Relaxed structures from a DFT study of the reaction O-SiMe2(NMe2)* + iPrOH → O-SiMe2(OiPr)* + HNMe2 (co-reactant's ligand exchange; following O-H* + SiMe2(NMe2)2 → O-SiMe2(NMe2)* + HNMe2; the grafted Si is bonded to one O of the surface) on α-cristobalite SiO2(101) with 4.9 single silanols per nm²

They can include metastable forms and reference structures, such as a clean host or a free molecule. Learned potentials proposed many of the starting structures, and made any amorphous part.

A slab (C7H35NO65Si33), relaxed in r2SCAN+rVV10 with the first 40 atoms held:
141
Lattice="12.8567 0 0 -2.0524 12.6918 0 0 0 30" pbc="T T F"
H 7.08 2.814 6
H 3.353 5.987 6
H -0.375 9.16 6
H 8.755 12.333 6
H 1.73 0.184 6.474
H 10.859 3.357 6.474
H 7.132 6.53 6.474
H 3.405 9.703 6.474
O 5.86 1.102 7.332
O 2.133 4.275 7.332
O 11.262 7.448 7.332
O 7.535 10.621 7.332
Si 6.589 2.542 7.355
Si 2.862 5.715 7.355
Si -0.866 8.888 7.355
Si 8.264 12.061 7.355
Si 2.254 0.295 7.843
O 9.267 0.518 7.774
Si 11.383 3.467 7.843
O 5.539 3.691 7.774
Si 7.656 6.64 7.843
O 1.812 6.864 7.774
Si 3.929 9.813 7.843
O 10.941 10.037 7.774
O 0 2.816 7.898
O 9.129 5.989 7.898
O 5.402 9.162 7.898
O 1.675 12.335 7.898
Si 5.232 0.017 8.345
O 2.383 1.84 8.29
Si 1.505 3.19 8.345
O 11.512 5.013 8.29
Si 10.634 6.363 8.345
O 7.785 8.186 8.29
Si 6.907 9.536 8.345
O 4.058 11.358 8.29
O 7.806 2.577 8.414
O 4.078 5.75 8.414
O 0.351 8.923 8.414
O 9.481 12.096 8.414
Si 9.105 1.721 8.846
Si 5.379 4.891 8.849
Si 10.775 11.238 8.844
O 10.408 2.675 8.863
O 6.679 5.85 8.863
Si 1.651 8.066 8.86
O 2.954 9.02 8.862
O -0.775 12.189 8.867
O 5.223 0.632 9.841
O 1.549 3.819 9.829
O 10.677 7.014 9.819
O 6.933 10.165 9.829
O 8.905 1.152 10.342
O 5.211 4.287 10.336
O 10.527 10.647 10.324
O 1.469 7.523 10.374
O 0.111 2.15 11.249
O 9.244 5.321 11.206
Si 4.608 0.399 11.317
Si 0.905 3.561 11.282
Si 10.016 6.742 11.259
O 5.472 8.54 11.285
Si 6.281 9.94 11.284
O 1.785 11.668 11.342
O -0.119 4.767 11.612
O 8.981 7.928 11.611
O 5.298 11.173 11.614
O 3.593 1.602 11.686
Si 11.065 10.822 11.834
Si 9.442 1.358 11.853
Si 5.712 4.521 11.859
Si 1.948 7.703 11.914
O 10.901 0.701 12.033
O -0.325 10.175 11.973
O 7.186 3.909 12.108
O 3.42 7.079 12.134
O 9.587 2.921 12.24
O 5.825 6.095 12.184
O -1.646 12.38 12.243
Si 12.44 1.079 12.347
Si 8.732 4.285 12.348
O 5.806 0.437 12.404
O 2.059 3.577 12.412
O 11.173 6.751 12.39
Si 4.969 7.45 12.379
O 2.047 9.253 12.364
O 7.456 9.934 12.397
Si 1.17 10.614 12.414
Si 8.765 9.058 12.75
O 8.402 0.615 12.838
Si 3.406 2.763 12.808
O 4.672 3.765 12.831
Si -0.361 5.89 12.751
O 10.044 10.047 12.827
Si 5.091 12.294 12.76
O 0.903 6.891 12.852
O -0.185 1.726 13.817
O 8.954 4.979 13.81
O 5.168 8.026 13.883
O 1.106 11.274 13.886
H 9.863 4.948 14.14
O -0.719 5.166 14.169
H 6.073 8.216 14.16
O 8.452 8.347 14.183
O 4.924 11.565 14.182
O 3.299 2.166 14.31
H -0.307 4.311 14.337
H 8.717 7.424 14.274
H 0.308 1.129 14.432
H 2.537 1.63 14.548
H 1.882 11.28 14.563
H -0.308 12.08 14.723
H 10.118 11.765 14.779
H 3.576 9.291 15.114
H -1.053 9.934 15.12
H 5.435 1.448 15.298
O -0.913 12.603 15.289
H 7.174 1.559 15.587
C 10.801 11.78 15.639
H 1.909 9.244 15.707
Si 4.407 11.921 15.697
C 6.255 1.057 15.904
C 2.906 9.658 15.891
C -1.634 10.357 15.942
N 2.841 11.128 15.859
H 10.337 9.732 16.073
H 11.866 0.778 16.548
H 5.843 10.145 16.634
H 6.588 11.734 16.805
C 10.118 12.455 16.807
H 3.925 0.025 16.856
H 6.072 1.337 16.943
H 3.255 9.288 16.863
H -1.04 10.313 16.857
H 0.994 11.191 16.855
C 5.642 11.191 16.874
C 1.987 11.636 16.939
H 9.228 11.893 17.094
H 10.793 12.501 17.664
H 5.303 11.244 17.911
H 2.386 11.392 17.933

A slab (C7H35NO65Si33), relaxed in r2SCAN+rVV10 with the first 40 atoms held:
141
Lattice="12.8567 0 0 -2.0524 12.6918 0 0 0 30" pbc="T T F"
H 7.08 2.814 6
H 3.353 5.987 6
H -0.375 9.16 6
H 8.755 12.333 6
H 1.73 0.184 6.474
H 10.859 3.357 6.474
H 7.132 6.53 6.474
H 3.405 9.703 6.474
O 5.86 1.102 7.332
O 2.133 4.275 7.332
O 11.262 7.448 7.332
O 7.535 10.621 7.332
Si 6.589 2.542 7.355
Si 2.862 5.715 7.355
Si -0.866 8.888 7.355
Si 8.264 12.061 7.355
Si 2.254 0.295 7.843
O 9.267 0.518 7.774
Si 11.383 3.467 7.843
O 5.539 3.691 7.774
Si 7.656 6.64 7.843
O 1.812 6.864 7.774
Si 3.929 9.813 7.843
O 10.941 10.037 7.774
O 0 2.816 7.898
O 9.129 5.989 7.898
O 5.402 9.162 7.898
O 1.675 12.335 7.898
Si 5.232 0.017 8.345
O 2.383 1.84 8.29
Si 1.505 3.19 8.345
O 11.512 5.013 8.29
Si 10.634 6.363 8.345
O 7.785 8.186 8.29
Si 6.907 9.536 8.345
O 4.058 11.358 8.29
O 7.806 2.577 8.414
O 4.078 5.75 8.414
O 0.351 8.923 8.414
O 9.481 12.096 8.414
Si 9.1 1.719 8.843
O 10.409 2.668 8.866
Si 5.38 4.89 8.851
O 6.679 5.849 8.865
Si 1.652 8.07 8.862
O 2.957 9.019 8.861
Si 10.775 11.238 8.854
O -0.775 12.191 8.864
O 5.296 0.661 9.819
O 1.505 3.775 9.849
O 10.68 7.013 9.82
O 6.924 10.171 9.827
O 8.841 1.139 10.322
O 5.211 4.289 10.344
O 1.489 7.554 10.39
O 10.545 10.68 10.351
O 9.277 5.317 11.224
O 1.78 11.671 11.187
Si 4.628 0.384 11.253
Si 0.913 3.591 11.336
Si 10.028 6.75 11.266
O 5.512 8.516 11.292
Si 6.289 9.936 11.287
O 0.125 2.192 11.483
O 3.604 1.599 11.569
O 8.983 7.93 11.611
O 5.275 11.141 11.634
O -0.06 4.836 11.655
Si 9.411 1.322 11.821
O 10.863 0.634 11.906
Si 5.732 4.505 11.864
Si 1.962 7.772 11.93
Si 11.067 10.859 11.875
O -0.308 10.24 12.001
O 7.212 3.914 12.099
O 9.594 2.883 12.202
O 5.799 6.07 12.222
O 3.426 7.139 12.182
Si 8.767 4.259 12.346
O -1.678 12.409 12.314
O 5.77 0.406 12.398
Si 12.328 1.056 12.444
O 2.144 3.636 12.394
O 11.181 6.781 12.398
Si 4.99 7.455 12.404
O 2.062 9.327 12.367
O 7.474 9.956 12.386
Si 1.198 10.7 12.36
Si 3.441 2.724 12.711
Si 8.771 9.067 12.748
O 8.372 0.602 12.827
O 4.722 3.694 12.84
Si -0.337 5.961 12.79
O 10.062 10.033 12.843
Si 5.065 12.275 12.768
O 0.913 6.984 12.881
O 1.264 11.534 13.743
O 8.998 4.912 13.823
O 5.235 8.034 13.901
O 12.148 1.533 13.969
H 3.117 1.004 14.094
O 3.171 1.974 14.146
H 9.909 4.874 14.15
O -0.67 5.266 14.216
H 6.156 8.189 14.155
O 8.406 8.35 14.169
O 4.886 11.568 14.199
H 8.76 7.465 14.311
H -0.122 2.103 14.486
H -0.055 4.574 14.539
H 1.93 11.324 14.491
H 1.754 2.903 14.818
H 3.552 9.218 15.007
O 1.004 3.327 15.279
H 5.369 1.359 15.446
H 3.304 4.704 15.456
H 1.938 5.83 15.525
H 1.85 9.152 15.489
Si 4.352 11.812 15.728
H 7.098 1.457 15.767
C 2.836 9.541 15.761
N 2.787 11.009 15.826
C 6.179 0.933 16.043
C 2.486 5.067 16.082
C 1.556 3.933 16.477
H 5.74 9.973 16.59
H 3.122 9.102 16.726
H 0.865 11.039 16.665
H -0.177 5.165 16.823
H 6.543 11.525 16.814
H 1.769 12.546 16.848
C 5.577 11.017 16.868
C 1.855 11.459 16.861
H 2.122 3.156 17.005
H 2.922 5.531 16.969
H 5.981 1.152 17.095
C 0.395 4.387 17.333
H -0.271 3.551 17.552
H 5.241 11.043 17.908
H 2.163 11.143 17.867
H 0.763 4.794 18.275

A slab (C7H35NO65Si33), relaxed in r2SCAN+rVV10 with the first 40 atoms held:
141
Lattice="12.8567 0 0 -2.0524 12.6918 0 0 0 30" pbc="T T F"
H 7.08 2.814 6
H 3.353 5.987 6
H -0.375 9.16 6
H 8.755 12.333 6
H 1.73 0.184 6.474
H 10.859 3.357 6.474
H 7.132 6.53 6.474
H 3.405 9.703 6.474
O 5.86 1.102 7.332
O 2.133 4.275 7.332
O 11.262 7.448 7.332
O 7.535 10.621 7.332
Si 6.589 2.542 7.355
Si 2.862 5.715 7.355
Si -0.866 8.888 7.355
Si 8.264 12.061 7.355
Si 2.254 0.294 7.843
O 9.266 0.518 7.774
Si 11.383 3.467 7.843
O 5.539 3.691 7.774
Si 7.656 6.64 7.843
O 1.812 6.864 7.774
Si 3.929 9.813 7.843
O 10.942 10.037 7.774
O 0 2.816 7.898
O 9.129 5.989 7.898
O 5.402 9.162 7.898
O 1.675 12.335 7.898
Si 5.232 0.017 8.345
O 2.383 1.84 8.29
Si 1.505 3.19 8.345
O 11.512 5.013 8.29
Si 10.634 6.363 8.345
O 7.785 8.186 8.29
Si 6.907 9.536 8.345
O 4.058 11.358 8.29
O 7.806 2.577 8.414
O 4.078 5.75 8.414
O 0.351 8.923 8.414
O 9.48 12.096 8.414
Si 9.103 1.721 8.845
Si 5.38 4.891 8.845
Si 10.775 11.238 8.847
O 10.409 2.672 8.865
O 6.678 5.851 8.862
Si 1.651 8.066 8.86
O 2.954 9.021 8.863
O -0.773 12.187 8.868
O 5.208 0.62 9.849
O 1.567 3.822 9.828
O 10.679 7.013 9.82
O 6.94 10.174 9.825
O 8.878 1.155 10.339
O 5.219 4.269 10.324
O 10.528 10.662 10.335
O 1.479 7.521 10.376
O 0.138 2.124 11.206
O 9.25 5.318 11.209
Si 4.616 0.404 11.338
Si 0.918 3.543 11.275
Si 10.026 6.737 11.262
O 5.465 8.554 11.265
Si 6.283 9.948 11.276
O 1.795 11.672 11.401
O -0.122 4.737 11.603
O 8.995 7.925 11.62
O 5.304 11.182 11.608
O 3.608 1.605 11.725
Si 9.439 1.354 11.841
Si 5.722 4.525 11.84
Si 11.063 10.83 11.849
Si 1.957 7.688 11.919
O 10.901 0.694 11.971
O -0.327 10.183 11.979
O 7.19 3.903 12.106
O 5.853 6.105 12.126
O 3.436 7.083 12.145
O 9.592 2.913 12.236
Si 12.428 1.082 12.311
Si 8.736 4.279 12.347
O -1.649 12.384 12.272
O 5.83 0.454 12.407
O 2.053 3.559 12.424
O 11.189 6.736 12.387
Si 4.993 7.449 12.356
O 2.037 9.237 12.38
O 7.458 9.932 12.389
Si 1.164 10.599 12.443
Si -0.352 5.861 12.744
O 8.425 0.603 12.848
Si 3.421 2.781 12.836
O 4.667 3.809 12.818
O 0.918 6.856 12.846
Si 8.765 9.06 12.751
O 10.044 10.047 12.837
Si 5.103 12.295 12.762
O -0.269 1.769 13.774
O 8.96 4.966 13.812
O 5.243 8.003 13.861
O 1.098 11.217 13.94
H 9.873 4.937 14.135
H 6.161 8.161 14.118
O -0.706 5.127 14.158
O 8.428 8.347 14.181
O 4.923 11.553 14.175
H 0.375 1.285 14.341
H -0.354 4.236 14.271
H 8.729 7.438 14.29
O 3.36 2.241 14.351
H 1.887 11.159 14.595
H 2.664 1.65 14.68
H -0.107 12.303 14.748
H 3.704 9.183 14.977
O 1.509 0.354 15.223
H 9.837 11.95 15.196
H 5.316 1.298 15.419
H 11.052 10.679 15.383
H 2.053 9.014 15.59
H 7.046 1.486 15.703
Si 4.414 11.813 15.708
C 3.031 9.463 15.785
N 2.896 10.926 15.857
C 10.555 11.509 15.891
C 6.159 0.92 16.004
H 12.223 1.511 16.36
C -1.3 12.548 16.354
H 5.931 10.065 16.566
H 3.418 9.044 16.723
H 10.006 11.103 16.743
C 5.706 11.099 16.835
H 6.634 11.67 16.75
H 1.098 10.765 16.913
C 0.107 1.053 17.019
C 2.046 11.305 16.986
H 1.836 12.375 16.962
H 5.974 1.143 17.057
H -0.592 12.092 17.053
H 0.858 1.802 17.277
H 12.459 0.742 17.934
H 5.397 11.119 17.883
H 2.495 11.051 17.956

A slab (C4H27NO64Si33), relaxed in r2SCAN+rVV10 with the first 40 atoms held:
129
Lattice="12.8567 0 0 -2.0524 12.6918 0 0 0 30" pbc="T T F"
H 7.08 2.814 6
H 3.353 5.987 6
H -0.375 9.16 6
H 8.755 12.333 6
H 1.73 0.184 6.474
H 10.859 3.357 6.474
H 7.132 6.53 6.474
H 3.405 9.703 6.474
O 5.86 1.102 7.332
O 2.133 4.275 7.332
O 11.262 7.448 7.332
O 7.535 10.621 7.332
Si 6.589 2.542 7.355
Si 2.862 5.715 7.355
Si -0.866 8.888 7.355
Si 8.264 12.061 7.355
Si 2.254 0.294 7.843
O 9.266 0.518 7.774
Si 11.383 3.467 7.843
O 5.539 3.691 7.774
Si 7.656 6.64 7.843
O 1.812 6.864 7.774
Si 3.929 9.813 7.843
O 10.942 10.037 7.774
O 0 2.816 7.898
O 9.129 5.989 7.898
O 5.402 9.162 7.898
O 1.675 12.335 7.898
Si 5.232 0.017 8.345
O 2.383 1.84 8.29
Si 1.505 3.19 8.345
O 11.512 5.013 8.29
Si 10.634 6.363 8.345
O 7.785 8.186 8.29
Si 6.907 9.536 8.345
O 4.058 11.358 8.29
O 7.806 2.577 8.414
O 4.078 5.75 8.414
O 0.351 8.923 8.414
O 9.48 12.096 8.414
Si 9.108 1.722 8.843
Si 10.773 11.238 8.847
O 10.409 2.678 8.863
Si 5.379 4.89 8.852
O 6.679 5.849 8.863
Si 1.65 8.065 8.859
O 2.953 9.02 8.865
O -0.773 12.185 8.868
O 5.288 0.654 9.815
O 1.564 3.793 9.846
O 10.681 7.009 9.819
O 6.853 10.176 9.84
O 8.94 1.135 10.334
O 5.207 4.293 10.344
O 10.499 10.673 10.333
O 1.461 7.501 10.362
O 0.167 2.069 11.241
O 9.25 5.298 11.191
O 1.838 11.632 11.239
Si 4.636 0.376 11.255
Si 0.937 3.494 11.3
Si 10.03 6.716 11.259
O 5.541 8.483 11.34
Si 6.289 9.918 11.337
O 3.587 1.561 11.571
O 9.001 7.898 11.628
O -0.095 4.683 11.659
Si 9.466 1.342 11.847
O -0.29 10.153 11.848
Si 11.091 10.793 11.831
O 5.265 11.071 11.839
Si 5.712 4.478 11.871
Si 1.956 7.665 11.9
O 10.925 0.693 12.073
O 7.195 3.873 12.093
O 3.431 7.047 12.092
O 9.605 2.905 12.231
Si 8.739 4.264 12.333
O 5.808 6.035 12.266
O 2.049 9.217 12.342
Si 1.2 10.584 12.307
O -1.61 12.34 12.294
O 5.804 0.454 12.362
Si 12.47 1.035 12.362
O 11.198 6.698 12.376
Si 4.969 7.41 12.418
O 7.53 9.949 12.374
O 2.072 3.466 12.461
O 8.415 0.596 12.806
Si 3.436 2.64 12.773
O 4.694 3.657 12.825
Si -0.343 5.843 12.762
O 0.925 6.839 12.839
Si 8.803 9.039 12.76
O 10.113 9.989 12.837
Si 5.064 12.327 12.842
O -0.215 1.714 13.839
O 8.947 4.957 13.798
O 1.22 11.244 13.788
O 5.093 7.991 13.924
H 0.975 12.172 13.872
H 9.852 4.931 14.139
H 0.664 1.644 14.229
O 3.244 1.847 14.176
O -0.711 5.152 14.194
H 5.977 8.193 14.25
O 8.451 8.342 14.187
H 8.727 7.426 14.302
H -0.349 4.274 14.352
O 4.809 11.929 14.384
H 4.042 1.48 14.657
H 7.607 2.333 14.929
H 8.909 1.257 15.423
C 7.905 1.6 15.682
Si 6.751 0.148 15.757
H 2.221 11.522 15.941
N 5.105 0.774 15.956
H 5.599 2.799 16.316
H 3.137 0.115 16.35
C 2.115 12.46 16.481
H 7.962 2.111 16.645
C 5.01 2.001 16.763
H 3.968 2.329 16.797
H 4.517 10.779 17.102
H 6.168 11.392 17.085
C 5.119 11.688 17.15
H 2.272 12.279 17.552
H 5.344 1.851 17.8
H 4.96 12.15 18.127

A slab (C4H27NO64Si33), relaxed in r2SCAN+rVV10 with the first 40 atoms held:
129
Lattice="12.8567 0 0 -2.0524 12.6918 0 0 0 30" pbc="T T F"
H 7.08 2.814 6
H 3.353 5.987 6
H -0.375 9.16 6
H 8.755 12.333 6
H 1.73 0.184 6.474
H 10.859 3.357 6.474
H 7.132 6.53 6.474
H 3.405 9.703 6.474
O 5.86 1.102 7.332
O 2.133 4.275 7.332
O 11.262 7.448 7.332
O 7.535 10.621 7.332
Si 6.589 2.542 7.355
Si 2.862 5.715 7.355
Si -0.866 8.888 7.355
Si 8.264 12.061 7.355
Si 2.254 0.294 7.843
O 9.266 0.518 7.774
Si 11.383 3.467 7.843
O 5.539 3.691 7.774
Si 7.656 6.64 7.843
O 1.812 6.864 7.774
Si 3.929 9.813 7.843
O 10.942 10.037 7.774
O 0 2.816 7.898
O 9.129 5.989 7.898
O 5.402 9.162 7.898
O 1.675 12.335 7.898
Si 5.232 0.017 8.345
O 2.383 1.84 8.29
Si 1.505 3.19 8.345
O 11.512 5.013 8.29
Si 10.634 6.363 8.345
O 7.785 8.186 8.29
Si 6.907 9.536 8.345
O 4.058 11.358 8.29
O 7.806 2.577 8.414
O 4.078 5.75 8.414
O 0.351 8.923 8.414
O 9.48 12.096 8.414
Si 9.107 1.721 8.849
O 10.408 2.677 8.863
Si 5.376 4.888 8.854
O 6.678 5.846 8.865
Si 1.651 8.069 8.862
O 2.957 9.018 8.862
Si 10.775 11.238 8.85
O -0.775 12.189 8.865
O 5.286 0.653 9.822
O 1.532 3.826 9.827
O 10.66 7.006 9.823
O 6.907 10.161 9.833
O 8.928 1.151 10.348
O 5.182 4.286 10.343
O 10.528 10.673 10.342
O 1.466 7.552 10.386
Si 4.593 0.378 11.247
O 0.064 2.164 11.236
O 9.163 5.363 11.22
O 1.769 11.648 11.188
Si 0.866 3.573 11.269
Si 9.974 6.764 11.257
O 5.477 8.525 11.316
Si 6.259 9.943 11.292
O 3.554 1.582 11.542
O -0.137 4.791 11.609
O 8.97 7.98 11.594
O 5.259 11.166 11.624
Si 9.397 1.388 11.879
Si 5.639 4.491 11.884
Si 1.912 7.751 11.936
Si 11.047 10.865 11.862
O -0.337 10.24 12.008
O 7.124 3.91 12.142
O 10.857 0.762 12.153
O 9.526 2.957 12.238
O 5.727 6.059 12.239
O 3.379 7.134 12.19
O -1.681 12.429 12.257
O 5.728 0.412 12.4
Si 12.409 1.122 12.374
O 2.022 3.556 12.402
Si 8.665 4.317 12.36
O 11.127 6.755 12.392
Si 4.94 7.457 12.419
O 2.006 9.301 12.393
O 7.442 9.977 12.395
Si 1.173 10.692 12.367
Si 3.34 2.668 12.724
Si -0.396 5.912 12.75
Si 8.747 9.096 12.749
O 8.324 0.644 12.826
O 4.604 3.675 12.829
O 10.027 10.08 12.846
Si 5.034 12.295 12.761
O 0.853 6.932 12.853
O 1.242 11.535 13.742
O -0.207 1.806 13.838
O 8.894 5.004 13.825
O 5.182 8.039 13.915
H 3.15 0.891 14.041
O 3.041 1.856 14.108
H 9.805 4.979 14.148
H 0.704 1.77 14.162
O -0.741 5.178 14.165
H 6.098 8.212 14.17
O 8.4 8.36 14.162
O 4.867 11.583 14.192
H -0.396 4.288 14.292
H 8.707 7.453 14.274
H 1.913 11.341 14.5
H 3.529 9.255 15.054
H 5.347 1.41 15.36
H 1.828 9.198 15.541
H 7.073 1.515 15.7
Si 4.325 11.87 15.712
C 2.813 9.598 15.8
N 2.758 11.068 15.82
C 6.15 0.998 15.976
H 5.714 10.055 16.627
H 0.838 11.117 16.666
H 3.101 9.19 16.777
C 1.828 11.545 16.849
H 6.506 11.617 16.819
H 1.74 12.63 16.807
C 5.543 11.104 16.879
H 5.938 1.244 17.019
H 5.202 11.153 17.916
H 2.141 11.253 17.86

A slab (C5H28O65Si33), relaxed in r2SCAN+rVV10 with the first 40 atoms held:
131
Lattice="12.8567 0 0 -2.0524 12.6918 0 0 0 30" pbc="T T F"
H 7.08 2.814 6
H 3.353 5.987 6
H -0.375 9.16 6
H 8.755 12.333 6
H 1.73 0.184 6.474
H 10.859 3.357 6.474
H 7.132 6.53 6.474
H 3.405 9.703 6.474
O 5.86 1.102 7.332
O 2.133 4.275 7.332
O 11.262 7.448 7.332
O 7.535 10.621 7.332
Si 6.589 2.542 7.355
Si 2.862 5.715 7.355
Si -0.866 8.888 7.355
Si 8.264 12.061 7.355
Si 2.254 0.295 7.843
O 9.267 0.518 7.774
Si 11.383 3.467 7.843
O 5.539 3.691 7.774
Si 7.656 6.64 7.843
O 1.812 6.864 7.774
Si 3.929 9.813 7.843
O 10.941 10.037 7.774
O 0 2.816 7.898
O 9.129 5.989 7.898
O 5.402 9.162 7.898
O 1.675 12.335 7.898
Si 5.232 0.017 8.345
O 2.383 1.84 8.29
Si 1.505 3.19 8.345
O 11.512 5.013 8.29
Si 10.634 6.363 8.345
O 7.785 8.186 8.29
Si 6.907 9.536 8.345
O 4.058 11.358 8.29
O 7.806 2.577 8.414
O 4.078 5.75 8.414
O 0.351 8.923 8.414
O 9.481 12.096 8.414
Si 9.108 1.722 8.848
O 10.408 2.678 8.862
Si 5.377 4.89 8.854
O 6.679 5.847 8.864
Si 1.651 8.067 8.857
O 2.955 9.019 8.863
Si 10.776 11.238 8.851
O -0.774 12.189 8.865
O 5.275 0.643 9.829
O 1.532 3.831 9.825
O 10.66 7.01 9.821
O 6.908 10.155 9.834
O 8.935 1.154 10.348
O 5.185 4.299 10.347
O 10.535 10.675 10.345
O 1.462 7.519 10.367
O 0.082 2.16 11.234
O 9.15 5.378 11.215
O 1.738 11.682 11.23
Si 4.593 0.396 11.265
Si 0.865 3.578 11.266
Si 9.968 6.774 11.254
O 5.45 8.553 11.334
Si 6.253 9.96 11.293
O 3.572 1.614 11.562
O -0.155 4.785 11.601
O 8.969 7.994 11.589
O 5.271 11.202 11.602
Si 9.404 1.403 11.876
Si 5.644 4.518 11.886
Si 1.91 7.725 11.912
Si 11.044 10.867 11.87
O -0.343 10.234 12.027
O 7.122 3.923 12.147
O 10.864 0.777 12.155
O 9.533 2.975 12.224
O 5.743 6.088 12.235
O 3.374 7.108 12.179
O 2.015 9.284 12.329
O -1.679 12.429 12.266
O 5.731 0.417 12.416
Si 12.418 1.127 12.378
O 2.021 3.584 12.399
Si 8.665 4.329 12.358
O 11.119 6.755 12.391
Si 4.926 7.469 12.427
O 7.435 9.984 12.398
Si 1.176 10.665 12.367
Si 3.343 2.708 12.734
Si -0.406 5.907 12.742
O 8.328 0.671 12.826
O 4.601 3.72 12.837
O 0.846 6.924 12.837
Si 8.739 9.102 12.751
Si 5.048 12.311 12.762
O 10.019 10.087 12.851
O -0.196 1.818 13.838
O 8.898 5.016 13.822
O 1.285 11.436 13.79
O 5.129 8.043 13.932
H 3.22 0.972 14.131
O 3.024 1.921 14.128
H 9.809 4.986 14.147
H 0.715 1.785 14.162
O -0.741 5.176 14.162
H 6.04 8.231 14.192
O 8.396 8.36 14.16
O 4.923 11.577 14.177
H -0.408 4.28 14.279
H 8.69 7.448 14.261
H 1.863 11.067 14.501
H 2.517 8.169 14.824
H 0.979 8.919 15.305
H 5.233 1.004 15.575
C 1.913 8.485 15.672
O 2.981 10.632 15.685
Si 4.369 11.538 15.713
C 5.997 0.573 16.227
H 6.875 1.221 16.172
H 1.665 7.602 16.265
H 5.918 9.746 16.405
C 2.677 9.484 16.512
H 3.625 9.034 16.823
C 5.657 10.74 16.774
H 6.567 11.345 16.751
H 5.616 0.606 17.25
H 0.973 10.431 17.421
C 1.904 9.952 17.729
H 5.345 10.647 17.817
H 2.485 10.67 18.31
H 1.661 9.106 18.375

A slab (C5H28O65Si33), relaxed in r2SCAN+rVV10 with the first 40 atoms held:
131
Lattice="12.8567 0 0 -2.0524 12.6918 0 0 0 30" pbc="T T F"
H 7.08 2.814 6
H 3.353 5.987 6
H -0.375 9.16 6
H 8.755 12.333 6
H 1.73 0.184 6.474
H 10.859 3.357 6.474
H 7.132 6.53 6.474
H 3.405 9.703 6.474
O 5.86 1.102 7.332
O 2.133 4.275 7.332
O 11.262 7.448 7.332
O 7.535 10.621 7.332
Si 6.589 2.542 7.355
Si 2.862 5.715 7.355
Si -0.866 8.888 7.355
Si 8.264 12.061 7.355
Si 2.254 0.295 7.843
O 9.267 0.518 7.774
Si 11.383 3.467 7.843
O 5.539 3.691 7.774
Si 7.656 6.64 7.843
O 1.812 6.864 7.774
Si 3.929 9.813 7.843
O 10.941 10.037 7.774
O 0 2.816 7.898
O 9.129 5.989 7.898
O 5.402 9.162 7.898
O 1.675 12.335 7.898
Si 5.232 0.017 8.345
O 2.383 1.84 8.29
Si 1.505 3.19 8.345
O 11.512 5.013 8.29
Si 10.634 6.363 8.345
O 7.785 8.186 8.29
Si 6.907 9.536 8.345
O 4.058 11.358 8.29
O 7.806 2.577 8.414
O 4.078 5.75 8.414
O 0.351 8.923 8.414
O 9.481 12.096 8.414
Si 9.106 1.72 8.851
O 10.408 2.677 8.862
Si 5.377 4.889 8.853
O 6.678 5.846 8.865
Si 1.652 8.068 8.858
O 2.955 9.021 8.863
Si 10.776 11.238 8.851
O -0.774 12.189 8.865
O 5.274 0.652 9.823
O 1.527 3.829 9.825
O 10.659 7.005 9.824
O 6.912 10.165 9.829
O 5.179 4.286 10.34
O 10.538 10.675 10.345
O 8.925 1.156 10.353
O 1.476 7.536 10.378
O 0.062 2.17 11.239
O 9.162 5.364 11.224
O 1.728 11.688 11.207
Si 4.585 0.403 11.255
Si 0.856 3.583 11.266
Si 9.97 6.767 11.258
O 5.453 8.546 11.3
Si 6.246 9.959 11.281
O 3.56 1.617 11.551
O -0.152 4.8 11.6
O 8.965 7.984 11.589
O 5.252 11.19 11.591
Si 9.385 1.387 11.889
Si 5.637 4.508 11.878
Si 1.915 7.746 11.926
Si 11.036 10.873 11.872
O -0.348 10.248 12.044
O 7.116 3.919 12.14
O 10.85 0.77 12.16
O 5.736 6.08 12.21
O 3.382 7.142 12.212
O 9.512 2.957 12.252
O -1.691 12.436 12.265
O 5.721 0.42 12.404
Si 12.402 1.133 12.381
O 2.013 3.588 12.397
Si 8.658 4.321 12.365
O 11.122 6.763 12.395
Si 4.947 7.472 12.411
O 2.006 9.306 12.353
O 7.424 9.98 12.389
Si 1.171 10.691 12.362
Si 3.332 2.705 12.729
Si -0.4 5.918 12.746
Si 8.73 9.1 12.743
O 8.315 0.635 12.833
O 4.594 3.716 12.832
O 0.851 6.938 12.845
O 10.008 10.086 12.845
Si 5.021 12.289 12.761
O -0.211 1.822 13.84
O 8.879 5.019 13.826
O 1.299 11.502 13.764
O 5.219 8.05 13.904
H 3.197 0.959 14.105
O 3.01 1.911 14.115
H 6.146 8.201 14.14
H 0.698 1.783 14.168
H 9.783 4.978 14.167
O -0.726 5.186 14.166
O 8.374 8.358 14.152
O 4.849 11.531 14.159
H -0.402 4.285 14.279
H 8.687 7.453 14.264
H 1.831 11.124 14.504
H 3.005 8.687 14.723
H 0.606 9.351 15.066
H 4.959 0.793 15.624
C 2.669 9.059 15.692
O 2.904 10.497 15.705
Si 4.278 11.423 15.693
H 0.95 7.781 15.785
C 1.176 8.847 15.847
C 5.77 0.406 16.245
H 6.595 1.12 16.184
H 6.144 9.899 16.267
H 4.512 8.415 16.634
C 5.679 10.777 16.716
H 3.163 7.302 16.797
C 3.438 8.357 16.79
H 0.838 9.223 16.815
H 6.445 11.556 16.765
H 5.416 0.386 17.277
H 5.383 10.532 17.737
H 3.19 8.784 17.765
